Relaxed structures: P4/nmm BiOCl(001) on I4/mcm Ba3TiS5(001)

5 cells of BiOCl(001) on 1 of Ba3TiS5(001), with [2-10] along [100]; the film is strained by −3.2% and −3.2% in the plane and +4.7% along its normal. The learned potential PET-MAD placed the film on the substrate, for up to three pairs of terminations. DFT then relaxed up to 6 Å on each side of the interface, with the rest of the substrate held and the rest of the film rigid, and the same atoms of each slab alone.

The interface (18 Ba, 30 Bi, 30 Cl, 30 O, 30 S and 6 Ti atoms), relaxed in r2SCAN+rVV10:
144
Lattice="8.4275 0 0 0 8.4275 0 0 0 57.6" pbc="T T F"
S 3.976 4.101 6.698
Ba 3.47 6.873 6.974
Ba 1.348 3.05 7.086
S 2.66 0.915 8.838
S 1.265 5.568 8.879
S 7.304 2.8 9.025
S 5.559 7.115 9.089
Ti 0.041 4.239 10.265
Ba 4.325 4.189 10.289
Ti 4.16 8.4 10.272
Ba 8.389 0.002 10.578
S 5.363 1.309 11.63
S 1.359 3.022 11.632
S 7.19 5.414 11.701
S 2.994 7.146 11.712
S 0 0 13.766
Ba 2.854 1.36 13.766
Ba 7.067 2.854 13.766
S 4.214 4.214 13.766
Ba 1.36 5.574 13.766
Ba 5.574 7.067 13.766
S 5.47 1.257 15.874
S 1.257 2.957 15.874
S 7.171 5.47 15.874
S 2.957 7.171 15.874
Ba 0 0 17.233
Ti 4.214 0 17.233
Ti 0 4.214 17.233
Ba 4.214 4.214 17.233
S 2.957 1.257 18.592
S 7.171 2.957 18.592
S 1.257 5.47 18.592
S 5.47 7.171 18.592
S 0 0 20.7
Ba 5.574 1.36 20.7
Ba 1.36 2.854 20.7
S 4.214 4.214 20.7
Ba 7.067 5.574 20.7
Ba 2.854 7.067 20.7
S 2.956 1.242 22.766
S 7.171 2.981 22.827
S 1.29 5.396 22.779
S 5.373 7.123 22.827
Ba 8.338 8.411 23.913
Ba 4.252 4.12 24.012
Ti 0.028 4.215 24.232
Ti 4.114 8.389 24.218
S 5.378 1.269 25.469
S 7.306 5.655 25.471
S 1.324 2.956 25.606
S 2.604 7.321 25.566
S 4.179 4.166 27.47
Ba 3.044 1.193 27.573
Ba 1.146 5.456 27.574
Cl 0.453 8.23 29.506
Cl 7.16 4.928 29.73
Cl 3.605 6.833 29.73
Cl 5.283 1.529 29.82
Bi 4.531 4.207 29.847
Cl 1.817 3.231 29.866
Bi 7.77 2.373 31.623
Bi 6.183 7.403 31.616
Bi 2.762 0.789 31.659
Bi 1.175 5.805 31.658
O 0.248 4.085 32.718
O 4.478 8.298 32.721
O 6.988 0.636 32.817
O 1.013 1.568 32.834
O 6.21 3.172 32.842
O 5.381 5.833 32.821
O 7.915 6.61 32.813
O 1.957 7.532 32.841
O 3.556 2.346 32.883
O 2.729 4.992 32.868
Bi 5.26 1.615 34.09
Bi 1.99 3.295 34.103
Bi 6.938 4.872 34.066
Bi 3.691 6.555 34.089
Bi 0.248 8.304 34.24
Cl 2.781 0.714 35.522
Cl 7.838 2.4 35.522
Cl 4.467 4.085 35.522
Cl 1.096 5.771 35.522
Cl 6.152 7.456 35.522
Cl 5.31 1.555 37.824
Cl 1.939 3.241 37.824
Cl 6.996 4.926 37.824
Cl 3.625 6.612 37.824
Cl 0.254 8.297 37.824
Bi 2.779 0.712 39.219
Bi 7.835 2.398 39.219
Bi 4.464 4.083 39.219
Bi 1.093 5.769 39.219
Bi 6.149 7.454 39.219
O 6.992 0.712 40.523
O 1.093 1.556 40.521
O 3.621 2.398 40.523
O 6.149 3.242 40.521
O 0.25 4.083 40.523
O 2.778 4.927 40.521
O 5.307 5.769 40.523
O 7.835 6.613 40.521
O 1.936 7.454 40.523
O 4.464 8.298 40.521
Bi 5.31 1.555 41.824
Bi 1.939 3.24 41.824
Bi 6.995 4.926 41.824
Bi 3.624 6.611 41.824
Bi 0.253 8.297 41.824
Cl 2.781 0.714 43.221
Cl 7.838 2.4 43.221
Cl 4.467 4.085 43.221
Cl 1.096 5.771 43.221
Cl 6.152 7.456 43.221
Cl 5.31 1.555 45.522
Cl 1.939 3.241 45.522
Cl 6.996 4.926 45.522
Cl 3.625 6.612 45.522
Cl 0.254 8.297 45.522
Bi 2.774 0.71 46.925
Bi 7.83 2.395 46.925
Bi 4.459 4.08 46.925
Bi 1.088 5.766 46.925
Bi 6.145 7.451 46.925
O 6.985 0.712 48.219
O 1.087 1.555 48.217
O 3.614 2.398 48.219
O 6.143 3.241 48.217
O 0.243 4.083 48.219
O 2.772 4.926 48.217
O 5.3 5.769 48.219
O 7.829 6.612 48.217
O 1.929 7.454 48.219
O 4.458 8.297 48.217
Bi 5.299 1.556 49.518
Bi 1.928 3.241 49.518
Bi 6.984 4.927 49.518
Bi 3.613 6.612 49.518
Bi 0.242 8.298 49.518
Cl 2.768 0.713 50.953
Cl 7.825 2.399 50.953
Cl 4.454 4.084 50.953
Cl 1.083 5.77 50.953
Cl 6.139 7.455 50.953

The strained slab of P4/nmm BiOCl(001) alone (30 Bi, 30 Cl and 30 O atoms), relaxed in r2SCAN+rVV10:
90
Lattice="8.4275 0 0 0 8.4275 0 0 0 34.56" pbc="T T F"
Cl 5.207 1.446 6.849
Cl 1.836 3.131 6.849
Cl 6.893 4.817 6.849
Cl 3.522 6.502 6.849
Cl 0.151 8.188 6.849
Bi 2.677 0.6 8.281
Bi 7.734 2.285 8.281
Bi 4.362 3.971 8.281
Bi 0.992 5.656 8.281
Bi 6.048 7.342 8.281
O 6.893 0.601 9.58
O 0.993 1.443 9.583
O 3.522 2.287 9.58
O 6.049 3.129 9.583
O 0.151 3.972 9.58
O 2.678 4.814 9.583
O 5.207 5.657 9.58
O 7.735 6.5 9.583
O 1.836 7.343 9.58
O 4.364 8.185 9.583
Bi 5.205 1.446 10.877
Bi 1.834 3.131 10.877
Bi 6.891 4.817 10.877
Bi 3.52 6.502 10.877
Bi 0.149 8.188 10.877
Cl 2.681 0.597 12.281
Cl 7.737 2.282 12.281
Cl 4.366 3.968 12.281
Cl 0.995 5.653 12.281
Cl 6.052 7.338 12.281
Cl 5.21 1.438 14.582
Cl 1.839 3.123 14.582
Cl 6.895 4.809 14.582
Cl 3.524 6.494 14.582
Cl 0.153 8.18 14.582
Bi 2.678 0.594 15.977
Bi 7.734 2.28 15.977
Bi 4.363 3.965 15.977
Bi 0.992 5.651 15.977
Bi 6.049 7.336 15.977
O 6.891 0.595 17.281
O 0.992 1.438 17.28
O 3.521 2.28 17.281
O 6.048 3.124 17.28
O 0.149 3.966 17.281
O 2.678 4.809 17.28
O 5.206 5.651 17.281
O 7.734 6.495 17.28
O 1.835 7.337 17.281
O 4.363 8.18 17.28
Bi 5.209 1.437 18.583
Bi 1.838 3.122 18.583
Bi 6.894 4.808 18.583
Bi 3.523 6.493 18.583
Bi 0.152 8.179 18.583
Cl 2.681 0.597 19.98
Cl 7.737 2.282 19.98
Cl 4.366 3.968 19.98
Cl 0.995 5.653 19.98
Cl 6.052 7.338 19.98
Cl 5.21 1.438 22.281
Cl 1.839 3.123 22.281
Cl 6.895 4.809 22.281
Cl 3.524 6.494 22.281
Cl 0.153 8.18 22.281
Bi 2.673 0.592 23.684
Bi 7.729 2.277 23.684
Bi 4.358 3.963 23.684
Bi 0.987 5.648 23.684
Bi 6.044 7.334 23.684
O 6.885 0.595 24.978
O 0.986 1.437 24.976
O 3.514 2.28 24.978
O 6.042 3.123 24.976
O 0.143 3.965 24.978
O 2.672 4.808 24.976
O 5.199 5.651 24.978
O 7.728 6.494 24.976
O 1.828 7.337 24.978
O 4.357 8.179 24.976
Bi 5.198 1.438 26.277
Bi 1.827 3.123 26.277
Bi 6.884 4.809 26.277
Bi 3.513 6.495 26.277
Bi 0.142 8.18 26.277
Cl 2.668 0.596 27.711
Cl 7.724 2.281 27.711
Cl 4.353 3.966 27.711
Cl 0.982 5.652 27.711
Cl 6.039 7.338 27.711
